Relaxed structures from a DFT study of CuO(Me-amd) adsorbed on Cu(111)

They can include metastable forms and reference structures, such as a clean host or a free molecule. Learned potentials proposed many of the starting structures, and made any amorphous part.

A slab (C4Cu65H9N2O), relaxed in rev-vdW-DF2 with the first 32 atoms held:
81
Lattice="10.2041 0 0 -5.102 8.837 0 0 0 25" pbc="T T F"
Cu 1.276 0.736 6
Cu 3.826 0.736 6
Cu 6.378 0.736 6
Cu 8.929 0.736 6
Cu 0 2.946 6
Cu 2.551 2.946 6
Cu 5.102 2.946 6
Cu 7.653 2.946 6
Cu -1.276 5.155 6
Cu 1.275 5.155 6
Cu 3.826 5.155 6
Cu 6.378 5.155 6
Cu -2.551 7.364 6
Cu 0 7.364 6
Cu 2.551 7.364 6
Cu 5.102 7.364 6
Cu 0 0 8.083
Cu 2.551 0 8.083
Cu 5.102 0 8.083
Cu 7.653 0 8.083
Cu -1.276 2.209 8.083
Cu 1.275 2.209 8.083
Cu 3.826 2.209 8.083
Cu 6.378 2.209 8.083
Cu -2.551 4.418 8.083
Cu 0 4.418 8.083
Cu 2.551 4.418 8.083
Cu 5.102 4.418 8.083
Cu -3.827 6.628 8.083
Cu -1.276 6.628 8.083
Cu 1.276 6.628 8.083
Cu 3.826 6.628 8.083
Cu 2.519 1.488 10.132
Cu 7.632 1.487 10.134
Cu -1.298 3.698 10.136
Cu 0 5.913 10.119
Cu -3.869 8.115 10.125
Cu -1.295 8.11 10.12
Cu 1.261 8.12 10.13
Cu 3.799 8.101 10.129
Cu -0.034 1.511 10.178
Cu 5.082 1.519 10.183
Cu 1.234 3.705 10.175
Cu 3.825 3.685 10.18
Cu 6.337 3.709 10.209
Cu -2.6 5.894 10.153
Cu 2.503 5.885 10.18
Cu 5.092 5.887 10.183
Cu -1.283 5.289 12.079
Cu 1.241 0.735 12.197
Cu 3.778 0.734 12.162
Cu 6.369 0.729 12.187
Cu 8.889 0.702 12.202
Cu 2.526 2.934 12.163
Cu 7.628 2.902 12.155
Cu 3.765 5.173 12.199
Cu -2.594 7.42 12.155
Cu -0.012 7.439 12.165
Cu 2.518 7.367 12.212
Cu 5.059 7.382 12.193
Cu -0.05 2.873 12.308
Cu 1.24 5.181 12.343
Cu 5.086 2.948 12.401
Cu 6.341 5.183 12.383
O -0.225 4.337 13.586
Cu -1.993 4.367 14.142
H 4.344 1.083 14.43
N 5.115 3.029 14.416
N 6.426 4.958 14.547
H -2.971 6.897 14.664
C 4.375 1.962 15.094
C 5.564 4.04 15.118
C 6.527 6.269 15.227
H 5.556 6.793 15.227
H 3.331 2.253 15.303
H 4.863 1.644 16.029
H -3.307 6.19 16.263
C 5.133 4.281 16.544
H 4.553 5.217 16.592
H 4.502 3.479 16.932
H 6.001 4.404 17.208

A slab (C4Cu65H9N2O), relaxed in rev-vdW-DF2 with the first 32 atoms held:
81
Lattice="10.2041 0 0 -5.102 8.837 0 0 0 25" pbc="T T F"
Cu 1.276 0.736 6
Cu 3.826 0.736 6
Cu 6.378 0.736 6
Cu 8.929 0.736 6
Cu 0 2.946 6
Cu 2.551 2.946 6
Cu 5.102 2.946 6
Cu 7.653 2.946 6
Cu -1.276 5.155 6
Cu 1.275 5.155 6
Cu 3.826 5.155 6
Cu 6.378 5.155 6
Cu -2.551 7.364 6
Cu 0 7.364 6
Cu 2.551 7.364 6
Cu 5.102 7.364 6
Cu 0 0 8.083
Cu 2.551 0 8.083
Cu 5.102 0 8.083
Cu 7.653 0 8.083
Cu -1.276 2.209 8.083
Cu 1.275 2.209 8.083
Cu 3.826 2.209 8.083
Cu 6.378 2.209 8.083
Cu -2.551 4.418 8.083
Cu 0 4.418 8.083
Cu 2.551 4.418 8.083
Cu 5.102 4.418 8.083
Cu -3.827 6.628 8.083
Cu -1.276 6.628 8.083
Cu 1.276 6.628 8.083
Cu 3.826 6.628 8.083
Cu 2.526 1.489 10.138
Cu 5.081 1.489 10.138
Cu 3.802 3.698 10.124
Cu -0.031 5.902 10.139
Cu 2.53 5.905 10.12
Cu -3.854 8.111 10.129
Cu -1.303 8.111 10.139
Cu 1.252 8.114 10.132
Cu -0.036 1.488 10.164
Cu 7.632 1.488 10.156
Cu -1.306 3.688 10.158
Cu 1.23 3.688 10.165
Cu 6.36 3.719 10.214
Cu -2.599 5.888 10.184
Cu 5.098 5.888 10.173
Cu 3.796 8.135 10.169
Cu 1.283 0.734 12.177
Cu 6.303 0.716 12.18
Cu 3.794 0.75 12.218
Cu 5.032 2.947 12.191
Cu 7.536 2.931 12.221
Cu 2.538 2.957 12.194
Cu -1.28 5.221 12.172
Cu 1.259 5.189 12.191
Cu 3.767 5.16 12.158
Cu -2.579 7.407 12.181
Cu -0.03 7.391 12.192
Cu 2.51 7.367 12.185
Cu 5.077 7.392 12.166
Cu 8.884 0.688 12.301
Cu 0.05 2.986 12.254
Cu 6.336 5.177 12.492
O -1.275 2.238 13.527
Cu -1.473 3.913 14.226
N 6.229 5.575 14.469
H 4.213 5.021 14.566
H 4.458 6.765 14.806
N -1.713 5.578 15.001
C 4.887 5.766 15.022
C -2.95 6.069 15.171
H -0.467 7.305 15.2
H 0.35 5.735 15.31
C -0.566 6.273 15.585
H -2.435 8.004 15.934
H 4.863 5.601 16.113
H -4.155 7.611 16.111
C -3.145 7.194 16.159
H -0.623 6.313 16.686
H -2.945 6.864 17.191

A slab (C4Cu65H9N2O), relaxed in rev-vdW-DF2 with the first 32 atoms held:
81
Lattice="10.2041 0 0 -5.102 8.837 0 0 0 25" pbc="T T F"
Cu 1.276 0.736 6
Cu 3.826 0.736 6
Cu 6.378 0.736 6
Cu 8.929 0.736 6
Cu 0 2.946 6
Cu 2.551 2.946 6
Cu 5.102 2.946 6
Cu 7.653 2.946 6
Cu -1.276 5.155 6
Cu 1.275 5.155 6
Cu 3.826 5.155 6
Cu 6.378 5.155 6
Cu -2.551 7.364 6
Cu 0 7.364 6
Cu 2.551 7.364 6
Cu 5.102 7.364 6
Cu 0 0 8.083
Cu 2.551 0 8.083
Cu 5.102 0 8.083
Cu 7.653 0 8.083
Cu -1.276 2.209 8.083
Cu 1.275 2.209 8.083
Cu 3.826 2.209 8.083
Cu 6.378 2.209 8.083
Cu -2.551 4.418 8.083
Cu 0 4.418 8.083
Cu 2.551 4.418 8.083
Cu 5.102 4.418 8.083
Cu -3.827 6.628 8.083
Cu -1.276 6.628 8.083
Cu 1.276 6.628 8.083
Cu 3.826 6.628 8.083
Cu 5.075 1.489 10.127
Cu 7.637 1.484 10.133
Cu 3.8 3.695 10.13
Cu 6.353 3.701 10.127
Cu -0.022 5.9 10.135
Cu 2.528 5.899 10.132
Cu 1.255 8.117 10.134
Cu -0.014 1.504 10.21
Cu 2.521 1.488 10.15
Cu -1.277 3.673 10.175
Cu 1.223 3.678 10.198
Cu -2.579 5.919 10.158
Cu 5.073 5.918 10.157
Cu -3.853 8.116 10.158
Cu -1.317 8.108 10.164
Cu 3.822 8.11 10.153
Cu 6.328 0.75 12.187
Cu 1.333 0.796 12.221
Cu 3.849 0.777 12.184
Cu 8.825 0.76 12.172
Cu 2.548 2.981 12.193
Cu 5.072 2.965 12.208
Cu 7.592 2.967 12.174
Cu 6.342 5.127 12.18
Cu -1.304 5.182 12.163
Cu 1.261 5.192 12.173
Cu 3.785 5.155 12.191
Cu -0.019 7.38 12.193
Cu 2.509 7.373 12.19
Cu 5.038 7.316 12.268
Cu -2.546 7.36 12.296
Cu -0.037 2.961 12.495
O -3.885 8.118 13.57
Cu -0.157 0.282 14.223
N -0.391 3.271 14.46
H 1.074 4.759 14.595
H -0.572 5.399 14.793
N 8.694 1.302 14.974
C 0.084 4.535 15.024
H 6.578 1.039 15.146
C -1.344 2.622 15.14
H 2.461 8.408 15.289
C 7.525 0.636 15.548
H 6.901 3.096 15.871
H -2.15 4.435 16.021
C 7.947 3.349 16.099
H 0.208 4.474 16.119
H 7.503 0.72 16.649
H 8.135 3.046 17.142

A slab (C4Cu65H9N2O), relaxed in rev-vdW-DF2 with the first 32 atoms held:
81
Lattice="10.2041 0 0 -5.102 8.837 0 0 0 25" pbc="T T F"
Cu 1.276 0.736 6
Cu 3.826 0.736 6
Cu 6.378 0.736 6
Cu 8.929 0.736 6
Cu 0 2.946 6
Cu 2.551 2.946 6
Cu 5.102 2.946 6
Cu 7.653 2.946 6
Cu -1.276 5.155 6
Cu 1.275 5.155 6
Cu 3.826 5.155 6
Cu 6.378 5.155 6
Cu -2.551 7.364 6
Cu 0 7.364 6
Cu 2.551 7.364 6
Cu 5.102 7.364 6
Cu 0 0 8.083
Cu 2.551 0 8.083
Cu 5.102 0 8.083
Cu 7.653 0 8.083
Cu -1.276 2.209 8.083
Cu 1.275 2.209 8.083
Cu 3.826 2.209 8.083
Cu 6.378 2.209 8.083
Cu -2.551 4.418 8.083
Cu 0 4.418 8.083
Cu 2.551 4.418 8.083
Cu 5.102 4.418 8.083
Cu -3.827 6.628 8.083
Cu -1.276 6.628 8.083
Cu 1.276 6.628 8.083
Cu 3.826 6.628 8.083
Cu -0.021 1.488 10.129
Cu -2.575 5.904 10.123
Cu -0.028 5.902 10.122
Cu 2.526 5.902 10.129
Cu 5.081 5.9 10.142
Cu -3.849 8.112 10.141
Cu 1.25 8.117 10.134
Cu 3.8 8.117 10.141
Cu 2.539 1.495 10.168
Cu 5.076 1.494 10.154
Cu 7.627 1.516 10.183
Cu -1.328 3.687 10.17
Cu 1.27 3.685 10.17
Cu 3.803 3.692 10.154
Cu 6.369 3.68 10.216
Cu -1.303 8.136 10.168
Cu 1.21 0.727 12.178
Cu 6.38 0.703 12.16
Cu 8.918 0.735 12.181
Cu -0.031 2.958 12.166
Cu 5.087 3.053 12.213
Cu -1.306 5.199 12.158
Cu 1.233 5.186 12.19
Cu 3.788 5.225 12.177
Cu 6.354 5.212 12.192
Cu -2.598 7.365 12.195
Cu -0.028 7.362 12.193
Cu 2.523 7.368 12.194
Cu 5.068 7.383 12.22
Cu 3.763 0.672 12.263
Cu 2.467 2.997 12.303
Cu 7.63 2.96 12.499
O 3.811 2.203 13.528
Cu 5.36 1.522 14.217
N 8.053 2.834 14.468
H -1.612 4.853 14.583
H -0.229 3.761 14.809
N 6.915 0.878 14.991
C -1.307 3.891 15.028
C 7.969 1.691 15.158
H 2.663 7.761 15.18
H 0.897 7.861 15.302
C 1.829 8.373 15.571
H 9.369 0.252 15.909
C 9.049 1.281 16.13
H -0.275 1.928 16.06
H -1.434 3.981 16.121
H 1.9 8.4 16.672
H 8.682 1.29 17.169

A slab (C4Cu65H9N2O), relaxed in rev-vdW-DF2 with the first 32 atoms held:
81
Lattice="10.2041 0 0 -5.102 8.837 0 0 0 25" pbc="T T F"
Cu 1.276 0.736 6
Cu 3.826 0.736 6
Cu 6.378 0.736 6
Cu 8.929 0.736 6
Cu 0 2.946 6
Cu 2.551 2.946 6
Cu 5.102 2.946 6
Cu 7.653 2.946 6
Cu -1.276 5.155 6
Cu 1.275 5.155 6
Cu 3.826 5.155 6
Cu 6.378 5.155 6
Cu -2.551 7.364 6
Cu 0 7.364 6
Cu 2.551 7.364 6
Cu 5.102 7.364 6
Cu 0 0 8.083
Cu 2.551 0 8.083
Cu 5.102 0 8.083
Cu 7.653 0 8.083
Cu -1.276 2.209 8.083
Cu 1.275 2.209 8.083
Cu 3.826 2.209 8.083
Cu 6.378 2.209 8.083
Cu -2.551 4.418 8.083
Cu 0 4.418 8.083
Cu 2.551 4.418 8.083
Cu 5.102 4.418 8.083
Cu -3.827 6.628 8.083
Cu -1.276 6.628 8.083
Cu 1.276 6.628 8.083
Cu 3.826 6.628 8.083
Cu -0.028 1.483 10.122
Cu 2.526 1.484 10.129
Cu 5.081 1.482 10.142
Cu 7.629 1.485 10.123
Cu 1.25 3.699 10.134
Cu 3.8 3.698 10.141
Cu 6.355 3.693 10.141
Cu 5.081 5.906 10.128
Cu -1.303 3.718 10.168
Cu -2.563 5.913 10.168
Cu -0.026 5.912 10.154
Cu 2.525 5.934 10.183
Cu -3.832 8.103 10.169
Cu -1.299 8.11 10.154
Cu 1.267 8.099 10.216
Cu 3.774 8.105 10.17
Cu 1.233 0.768 12.19
Cu 3.788 0.807 12.177
Cu 6.354 0.794 12.192
Cu 8.898 0.781 12.157
Cu -0.028 2.944 12.193
Cu 7.606 2.946 12.195
Cu 2.523 2.95 12.194
Cu 5.068 2.965 12.22
Cu 1.277 5.122 12.161
Cu 6.313 5.146 12.178
Cu 3.816 5.153 12.181
Cu 5.072 7.376 12.165
Cu -0.015 7.472 12.213
Cu -1.339 5.091 12.263
Cu -2.635 7.416 12.302
Cu 2.528 7.378 12.497
O -1.291 6.622 13.528
Cu 0.257 5.941 14.218
N 2.955 7.25 14.465
H 8.605 0.429 14.579
H 4.882 8.169 14.798
N 1.812 5.298 14.994
C 3.805 8.303 15.022
H 2.654 3.34 15.181
C 2.869 6.107 15.155
H 0.89 3.449 15.316
C 1.826 3.957 15.576
H 4.268 4.663 15.899
C 3.952 5.693 16.123
H 4.833 6.337 16.05
H 3.684 8.393 16.116
H 1.906 3.986 16.677
H 3.59 5.702 17.163
